Relaxed structures: P-4m2 InGaP2(100) [zincblende (110)] on I4/mmm Ba2ZrO4(001)

3 cells of InGaP2(100) on 4 of Ba2ZrO4(001), with [001] along [1-10]; the film is strained by +3.6% and −1.1% in the plane and −1.1% along its normal. The learned potential PET-MAD placed the film on the substrate, for up to three pairs of terminations. DFT then relaxed up to 6 Å on each side of the interface, with the rest of the substrate held and the rest of the film rigid, and the same atoms of each slab alone.

The interface (24 Ba, 18 Ga, 18 In, 48 O, 36 P and 12 Zr atoms), relaxed in r2SCAN+rVV10:
156
Lattice="4.1816 4.1816 0 -8.3632 8.3632 0 0 0 56" pbc="T T F"
O -0.012 4.186 6.849
O 4.17 4.186 6.849
O -4.193 8.367 6.849
O -0.012 8.367 6.849
Ba -2.087 2.093 6.967
Ba 2.094 2.093 6.967
Ba -6.269 6.275 6.967
Ba -2.087 6.275 6.967
Zr -0.003 0.002 8.913
O -0.007 2.093 8.919
Zr -4.185 4.184 8.913
O -2.095 4.179 8.916
Zr -0.003 4.184 8.913
O 2.086 4.179 8.916
O -4.188 6.275 8.919
O -0.007 6.275 8.919
O -6.277 8.36 8.916
Zr -4.185 8.366 8.913
O -2.095 8.36 8.916
O -4.188 10.457 8.919
Ba 2.088 2.091 10.921
Ba -2.094 6.273 10.921
Ba 2.088 6.273 10.921
Ba -2.094 10.454 10.921
O -0.005 0.008 11.063
O -4.187 4.19 11.063
O -0.005 4.19 11.063
O -4.187 8.371 11.063
O -2.091 2.091 13.526
O 2.091 2.091 13.526
O -6.272 6.272 13.526
O -2.091 6.272 13.526
Ba 0 0 13.662
Ba -4.182 4.182 13.662
Ba 0 4.182 13.662
Ba -4.182 8.363 13.662
Zr -2.091 2.091 15.645
O 0 2.091 15.645
Zr 2.091 2.091 15.645
O -2.091 4.182 15.645
O 2.091 4.182 15.645
Zr -6.272 6.272 15.645
O -4.182 6.272 15.645
Zr -2.091 6.272 15.645
O 0 6.272 15.645
O -6.272 8.363 15.645
O -2.091 8.363 15.645
O -4.182 10.454 15.645
Ba 0 0 17.627
Ba -4.182 4.182 17.627
Ba 0 4.182 17.627
Ba -4.182 8.363 17.627
O -2.091 2.091 17.763
O 2.091 2.091 17.763
O -6.272 6.272 17.763
O -2.091 6.272 17.763
O 4.087 4.088 20.161
O -0.066 4.428 20.226
O -3.977 8.317 20.286
O -0.125 8.352 20.312
Ba 2.098 6.234 20.365
Ba -2.112 6.291 20.401
Ba -6.214 10.474 20.38
Ba -2.154 10.482 20.381
O 0.001 2.127 22.099
O -6.261 8.361 22.126
Zr 0.019 0.043 22.31
O 2.087 4.222 22.344
Zr -0.022 8.381 22.283
O -2.149 4.205 22.405
Zr 0.001 4.203 22.374
O -4.155 10.473 22.387
O -4.172 6.237 22.546
Zr -4.176 8.371 22.473
O -0.008 6.337 22.62
O -2.05 8.38 22.735
O 0.156 0.213 24.323
O -0.086 3.92 24.349
Ba -1.973 2.12 24.386
Ba 2.055 2.129 24.406
Ba -6.36 6.467 24.424
O -4.607 8.406 24.414
Ba -1.996 6.166 24.604
O -3.579 4.312 25.418
P 0.639 5.731 27.227
Ga 0.173 8.117 27.166
P -2.203 8.599 27.177
P -4.929 11.359 27.305
Ga 2.744 5.133 27.958
Ga -2.807 10.674 27.994
P -3.015 4.945 29.203
In -3.183 7.464 29.236
In -0.5 4.762 29.265
In -6.061 10.249 29.322
P -0.198 2.227 29.444
P -5.72 7.749 29.458
Ga -3.932 4.038 31.257
P 0.641 5.848 31.295
P -2.123 8.603 31.285
P -4.922 11.405 31.311
Ga -1.197 1.212 31.37
Ga -6.754 6.764 31.378
P -0.209 2.184 33.287
In -0.471 4.71 33.288
P -2.996 4.971 33.287
In -3.259 7.498 33.288
P -5.784 7.759 33.287
In -6.046 10.286 33.288
Ga -1.162 1.22 35.258
Ga -3.95 4.008 35.258
P 0.67 5.837 35.258
Ga -6.738 6.796 35.258
P -2.118 8.625 35.258
P -4.905 11.413 35.258
P -0.209 2.184 37.228
In -0.471 4.71 37.229
P -2.996 4.971 37.228
In -3.259 7.498 37.229
P -5.784 7.759 37.228
In -6.046 10.286 37.229
Ga -1.162 1.22 39.199
Ga -3.95 4.008 39.199
P 0.67 5.837 39.2
Ga -6.738 6.796 39.199
P -2.118 8.625 39.2
P -4.905 11.413 39.2
P -0.209 2.184 41.17
In -0.471 4.71 41.17
P -2.996 4.971 41.17
In -3.259 7.498 41.17
P -5.784 7.759 41.17
In -6.046 10.286 41.17
Ga -1.162 1.22 43.141
Ga -3.95 4.008 43.141
P 0.67 5.837 43.141
Ga -6.738 6.796 43.141
P -2.118 8.625 43.141
P -4.905 11.413 43.141
P -0.225 2.154 45.118
In -0.473 4.694 45.085
P -3.012 4.942 45.118
In -3.261 7.482 45.085
P -5.8 7.73 45.118
In -6.048 10.27 45.085
Ga -1.166 1.204 47.131
Ga -3.954 3.991 47.131
P 0.663 5.82 47.106
Ga -6.741 6.779 47.131
P -2.125 8.608 47.106
P -4.913 11.396 47.106
In -0.749 4.415 48.621
In -3.537 7.203 48.621
In -6.325 9.991 48.621
P -0.332 2.044 49.198
P -3.119 4.832 49.198
P -5.907 7.62 49.198

The strained slab of P-4m2 InGaP2(100) [zincblende (110)] alone (18 Ga, 18 In and 36 P atoms), relaxed in r2SCAN+rVV10:
72
Lattice="4.1816 4.1816 0 -8.3632 8.3632 0 0 0 35.84" pbc="T T F"
P 0.581 5.828 6.886
P -2.207 8.616 6.886
P -4.994 11.404 6.887
Ga 2.722 5.182 7.595
Ga -0.065 7.97 7.595
Ga -2.853 10.758 7.595
In -0.483 4.765 8.97
In -3.271 7.553 8.97
In -6.058 10.341 8.97
P -0.216 2.244 9.142
P -3.004 5.032 9.141
P -5.792 7.82 9.141
P 0.622 5.871 11.03
P -2.166 8.659 11.03
P -4.954 11.446 11.03
Ga -1.202 1.259 11.097
Ga -3.99 4.046 11.097
Ga -6.778 6.834 11.097
P -0.235 2.23 13.033
In -0.497 4.757 13.033
P -3.023 5.018 13.033
In -3.285 7.545 13.033
P -5.811 7.806 13.033
In -6.073 10.332 13.033
Ga -1.189 1.267 15.004
Ga -3.977 4.054 15.004
P 0.643 5.884 15.004
Ga -6.764 6.842 15.004
P -2.144 8.671 15.004
P -4.932 11.459 15.004
P -0.235 2.23 16.974
In -0.497 4.757 16.974
P -3.023 5.018 16.974
In -3.285 7.545 16.974
P -5.811 7.806 16.974
In -6.073 10.332 16.974
Ga -1.189 1.267 18.945
Ga -3.977 4.054 18.945
P 0.643 5.884 18.945
Ga -6.764 6.842 18.945
P -2.144 8.671 18.945
P -4.932 11.459 18.945
P -0.235 2.23 20.916
In -0.497 4.757 20.916
P -3.023 5.018 20.916
In -3.285 7.545 20.916
P -5.811 7.806 20.916
In -6.073 10.332 20.916
Ga -1.189 1.267 22.886
Ga -3.977 4.054 22.886
P 0.643 5.884 22.887
Ga -6.764 6.842 22.886
P -2.144 8.671 22.887
P -4.932 11.459 22.887
In -0.499 4.741 24.831
In -3.287 7.529 24.831
In -6.075 10.316 24.831
P -0.251 2.201 24.864
P -3.039 4.988 24.864
P -5.827 7.776 24.864
Ga -1.193 1.25 26.877
Ga -3.98 4.038 26.877
P 0.636 5.867 26.852
Ga -6.768 6.826 26.877
P -2.152 8.655 26.852
P -4.939 11.442 26.852
In -0.776 4.462 28.366
In -3.564 7.25 28.366
In -6.352 10.037 28.366
P -0.358 2.091 28.944
P -3.146 4.878 28.944
P -5.934 7.666 28.944

The interface (24 Ba, 18 Ga, 18 In, 48 O, 36 P and 12 Zr atoms), relaxed in r2SCAN+rVV10:
156
Lattice="4.1816 4.1816 0 -8.3632 8.3632 0 0 0 56" pbc="T T F"
O -0.012 4.186 6.842
O 4.17 4.186 6.842
O -4.193 8.367 6.842
O -0.012 8.367 6.842
Ba -2.087 2.093 6.96
Ba 2.094 2.093 6.96
Ba -6.269 6.275 6.96
Ba -2.087 6.275 6.96
Zr -0.003 0.002 8.906
O -0.007 2.093 8.912
Zr -4.185 4.184 8.906
O -2.095 4.179 8.91
Zr -0.003 4.184 8.906
O 2.086 4.179 8.91
O -4.188 6.275 8.912
O -0.007 6.275 8.912
O -6.277 8.36 8.91
Zr -4.185 8.366 8.906
O -2.095 8.36 8.91
O -4.188 10.457 8.912
Ba 2.088 2.091 10.915
Ba -2.094 6.273 10.915
Ba 2.088 6.273 10.915
Ba -2.094 10.454 10.915
O -0.005 0.008 11.057
O -4.187 4.19 11.057
O -0.005 4.19 11.057
O -4.187 8.371 11.057
O -2.091 2.091 13.52
O 2.091 2.091 13.52
O -6.272 6.272 13.52
O -2.091 6.272 13.52
Ba 0 0 13.656
Ba -4.182 4.182 13.656
Ba 0 4.182 13.656
Ba -4.182 8.363 13.656
Zr -2.091 2.091 15.638
O 0 2.091 15.638
Zr 2.091 2.091 15.638
O -2.091 4.182 15.638
O 2.091 4.182 15.638
Zr -6.272 6.272 15.638
O -4.182 6.272 15.638
Zr -2.091 6.272 15.638
O 0 6.272 15.638
O -6.272 8.363 15.638
O -2.091 8.363 15.638
O -4.182 10.454 15.638
Ba 0 0 17.621
Ba -4.182 4.182 17.621
Ba 0 4.182 17.621
Ba -4.182 8.363 17.621
O -2.091 2.091 17.757
O 2.091 2.091 17.757
O -6.272 6.272 17.757
O -2.091 6.272 17.757
O -3.972 4.163 20.212
O -4.275 8.258 20.157
O -0.021 0.201 20.251
Ba -2.067 2.093 20.405
O -0.037 4.073 20.355
Ba -6.246 6.323 20.36
Ba -2.111 6.261 20.36
Ba -6.28 10.432 20.372
O -2.071 8.36 22.107
O -4.181 10.466 22.11
O 0.022 6.248 22.346
Zr -4.154 8.39 22.292
Zr -4.178 4.192 22.359
Zr 0.02 4.191 22.375
O 2.075 4.187 22.447
O -4.157 6.278 22.361
Zr -8.355 8.368 22.424
O -6.259 8.401 22.376
O -2.054 4.188 22.59
O -0.002 2.123 22.681
Ba -2.097 6.389 24.31
O -0.275 8.255 24.346
O -3.986 8.524 24.325
Ba -6.13 10.413 24.35
Ba -2.085 10.428 24.382
O -4.182 12.146 24.384
Ba -2.151 2.182 24.499
O 0.169 4.529 24.881
In -0.061 4.328 26.989
P 0.249 1.828 27.183
P -2.564 4.675 27.19
P -5.351 7.453 27.348
In -2.974 7.023 27.849
In -5.781 9.819 27.906
P 1.158 5.575 29.022
Ga -0.671 1.082 29.213
Ga -3.333 3.753 29.206
Ga -6.221 6.56 29.336
P -1.525 8.416 29.293
P -4.366 11.258 29.319
In 0.106 4.524 31.133
P 0.291 1.974 31.228
P -2.444 4.707 31.227
In -2.706 7.236 31.265
P -5.238 7.536 31.276
In -5.547 10.064 31.281
Ga -0.628 1 33.202
Ga -3.416 3.787 33.202
P 1.204 5.617 33.202
Ga -6.204 6.575 33.202
P -1.584 8.404 33.202
P -4.372 11.192 33.202
P 0.325 1.963 35.172
In 0.063 4.489 35.172
P -2.462 4.751 35.172
In -2.725 7.277 35.172
P -5.25 7.538 35.172
In -5.512 10.065 35.172
Ga -0.628 1 37.143
Ga -3.416 3.787 37.143
P 1.204 5.617 37.143
Ga -6.204 6.575 37.143
P -1.584 8.404 37.143
P -4.372 11.192 37.143
P 0.325 1.963 39.114
In 0.063 4.489 39.114
P -2.462 4.751 39.114
In -2.725 7.277 39.114
P -5.25 7.538 39.114
In -5.512 10.065 39.114
Ga -0.628 1 41.084
Ga -3.416 3.787 41.084
P 1.204 5.617 41.085
Ga -6.204 6.575 41.084
P -1.584 8.404 41.085
P -4.372 11.192 41.085
P 0.325 1.963 43.055
In 0.063 4.489 43.055
P -2.462 4.751 43.055
In -2.725 7.277 43.055
P -5.25 7.538 43.055
In -5.512 10.065 43.055
Ga -0.643 0.987 44.99
Ga -3.431 3.775 44.99
Ga -6.219 6.562 44.99
P 1.181 5.598 45.054
P -1.607 8.386 45.054
P -4.395 11.174 45.054
P 0.342 1.969 46.945
P -2.446 4.757 46.945
P -5.233 7.545 46.945
In 0.075 4.489 47.111
In -2.712 7.277 47.111
In -5.5 10.065 47.111
Ga 3.293 4.922 48.505
Ga 0.506 7.71 48.505
Ga -2.282 10.497 48.505
P 1.141 5.557 49.193
P -1.647 8.345 49.193
P -4.434 11.133 49.193

The strained slab of P-4m2 InGaP2(100) [zincblende (110)] alone (18 Ga, 18 In and 36 P atoms), relaxed in r2SCAN+rVV10:
72
Lattice="4.1816 4.1816 0 -8.3632 8.3632 0 0 0 35.84" pbc="T T F"
P 0.232 1.848 6.902
P -2.556 4.635 6.901
P -5.344 7.423 6.901
In -0.183 4.221 7.47
In -2.97 7.009 7.47
In -5.758 9.796 7.47
Ga -0.595 1.02 8.96
Ga -3.383 3.807 8.96
P 1.23 5.633 8.983
Ga -6.171 6.595 8.96
P -1.558 8.421 8.983
P -4.345 11.208 8.984
P 0.342 1.96 10.979
In 0.092 4.497 10.996
P -2.445 4.747 10.979
In -2.696 7.284 10.996
P -5.233 7.535 10.979
In -5.484 10.072 10.996
Ga -0.6 1.019 12.954
Ga -3.388 3.807 12.954
P 1.232 5.636 12.954
Ga -6.175 6.595 12.954
P -1.555 8.424 12.954
P -4.343 11.211 12.954
P 0.354 1.983 14.924
In 0.091 4.509 14.924
P -2.434 4.77 14.924
In -2.696 7.297 14.924
P -5.222 7.558 14.924
In -5.484 10.085 14.924
Ga -0.6 1.019 16.895
Ga -3.388 3.807 16.895
P 1.232 5.636 16.895
Ga -6.175 6.595 16.895
P -1.555 8.424 16.895
P -4.343 11.211 16.895
P 0.354 1.983 18.865
In 0.091 4.509 18.866
P -2.434 4.77 18.865
In -2.696 7.297 18.866
P -5.222 7.558 18.865
In -5.484 10.085 18.866
Ga -0.6 1.019 20.836
Ga -3.388 3.807 20.836
P 1.232 5.636 20.837
Ga -6.175 6.595 20.836
P -1.555 8.424 20.837
P -4.343 11.211 20.837
P 0.354 1.983 22.806
In 0.091 4.509 22.807
P -2.434 4.77 22.806
In -2.696 7.297 22.807
P -5.222 7.558 22.806
In -5.484 10.085 22.807
Ga -0.615 1.006 24.742
Ga -3.402 3.794 24.742
Ga -6.19 6.582 24.742
P 1.209 5.618 24.806
P -1.578 8.405 24.806
P -4.366 11.193 24.806
P 0.371 1.989 26.697
P -2.417 4.777 26.697
P -5.205 7.564 26.697
In 0.104 4.509 26.863
In -2.684 7.297 26.863
In -5.472 10.084 26.863
Ga 3.322 4.941 28.257
Ga 0.534 7.729 28.257
Ga -2.254 10.517 28.257
P 1.169 5.577 28.945
P -1.618 8.364 28.945
P -4.406 11.152 28.945
